Relaxed structures from a DFT study of the aqueous cleavage of the Y-O bond of Y(OH)2(H2O)-OSi(OH)3 (a cluster model of a silicate of Y) by HF with H3O⁺; 3 further explicit waters, its parts already together

They can include metastable forms and fragments. Learned potentials proposed many of the starting structures.

The reactants' complex (1 F, 17 H, 11 O, 1 Si and 1 Y atoms, charge +1, singlet), relaxed in B3LYP-D4 in a continuum of water:
31
pbc="F F F"
O -3.753 0.376 2.266
Si -2.207 -0.161 2.032
O -2.384 -1.783 2.126
O -1.265 0.4 3.296
O -1.507 0.361 0.697
Y 0.059 0.09 -0.743
O 1.184 -1.393 0.727
O 1.697 -0.435 -2.399
O 1.457 1.619 0.387
F -0.659 -3.208 0.848
O -0.944 -1.955 -1.343
O 1.468 1.643 -4.17
O -0.523 1.721 -2.326
O 1.417 0.422 2.796
H -3.883 1.33 2.363
H -1.713 -2.357 1.652
H -1.539 0.165 4.195
H 0.573 -2.162 0.91
H 1.826 -1.322 -2.766
H 2.341 1.81 0.036
H 1.579 1.325 1.328
H 1.73 0.201 -3.154
H -0.578 -2.443 -2.097
H 1.368 -0.946 1.584
H -0.895 -2.572 -0.542
H 2.166 2.318 -4.157
H 1.245 1.521 -5.107
H 1.973 0.535 3.581
H 0.139 1.853 -3.052
H 0.477 0.452 3.103
H -0.849 2.597 -2.069

The products' complex (1 F, 17 H, 11 O, 1 Si and 1 Y atoms, charge +1, singlet), relaxed in B3LYP-D4 in a continuum of water:
31
pbc="F F F"
O 1.772 3.56 1.724
Si 1.133 2.125 1.218
O 1.293 1.976 -0.433
O -0.51 2.325 1.426
O 1.727 0.825 1.894
Y -0.827 -1.689 0.206
O 0.21 -0.329 -1.464
O -2.271 -2.015 -1.635
O 0.045 -1.051 2.271
F -1.802 -3.378 0.954
O -2.103 0.261 0.614
O -1.872 0.118 -3.254
O 1.251 -2.733 -0.024
O 3.106 -0.937 0.487
H 2.727 3.596 1.881
H 1.031 2.731 -0.982
H -0.819 2.651 2.285
H -0.423 -0.048 -2.162
H -3.177 -2.341 -1.522
H -0.577 -0.794 2.968
H 0.728 -0.281 2.184
H -2.3 -1.285 -2.302
H -2.661 0.575 -0.115
H -1.771 0.01 -4.213
H -1.574 1.046 0.914
H -2.426 0.907 -3.14
H 0.635 0.5 -1.131
H 3.41 -0.509 -0.327
H 1.422 -3.509 0.532
H 2.616 -0.222 0.999
H 2.007 -2.086 0.147

An intermediate (1 F, 17 H, 11 O, 1 Si and 1 Y atoms, charge +1, singlet), relaxed in B3LYP-D4 in a continuum of water:
31
pbc="F F F"
O 3.052 -0.722 0.255
Si 1.959 -1.465 -0.771
O 2.78 -1.931 -2.13
O 1.498 -2.912 -0.15
O 0.778 -0.432 -1.016
Y -1.058 0.548 -0.406
O 0.347 2.394 0.355
O -0.463 0.009 1.877
O -1.974 -0.142 -2.55
F -2.235 -1.224 -0.018
O -1.468 2.48 -1.803
O -0.703 -2.728 1.452
O -2.802 1.716 0.835
O 2.047 1.09 1.99
H 3.833 -1.23 0.521
H 3.255 -1.24 -2.615
H 0.716 -2.912 0.455
H 1.075 2.08 0.948
H 0.437 0.331 2.117
H -1.528 0.127 -3.369
H -2.109 -1.1 -2.626
H -0.447 -0.964 2.001
H -1.447 3.364 -1.402
H 0.776 2.911 -0.344
H -2.231 2.48 -2.402
H -1.41 -2.332 0.878
H -1.11 -3.459 1.939
H 2.538 0.443 1.423
H -3.279 1.244 1.536
H 2.653 1.381 2.687
H -3.48 2.196 0.334

An intermediate (1 F, 17 H, 11 O, 1 Si and 1 Y atoms, charge +1, singlet), relaxed in B3LYP-D4 in a continuum of water:
31
pbc="F F F"
O 3.237 -0.764 0.615
Si 1.765 -0.095 0.943
O 1.767 1.448 1.292
O 1.092 -1.106 2.075
O 0.759 -0.323 -0.373
Y -1.126 0.962 -1.171
O 0.393 2.623 -0.546
O -1.861 1.098 1.042
O -0.391 -0.036 -3.176
F -2.445 2.206 -2.198
O -1.609 -1.561 1.693
O -0.244 2.36 2.753
O -2.241 -1.119 -0.911
O 0.952 -2.233 -2.257
H 3.876 -0.216 0.135
H 0.941 3.032 -1.234
H 1.467 -1.126 2.968
H 1.026 2.256 0.171
H -1.322 1.649 1.681
H 0.07 -0.9 -3.044
H -0.999 -0.149 -3.923
H -1.911 0.202 1.453
H -2.027 -2.106 2.377
H 0.895 -1.116 -0.953
H -0.648 -1.518 1.913
H -0.238 3.326 2.692
H 0.579 2.054 2.267
H 0.49 -3.077 -2.129
H -2.063 -1.494 -0.012
H 1.832 -2.466 -2.592
H -2.016 -1.813 -1.551
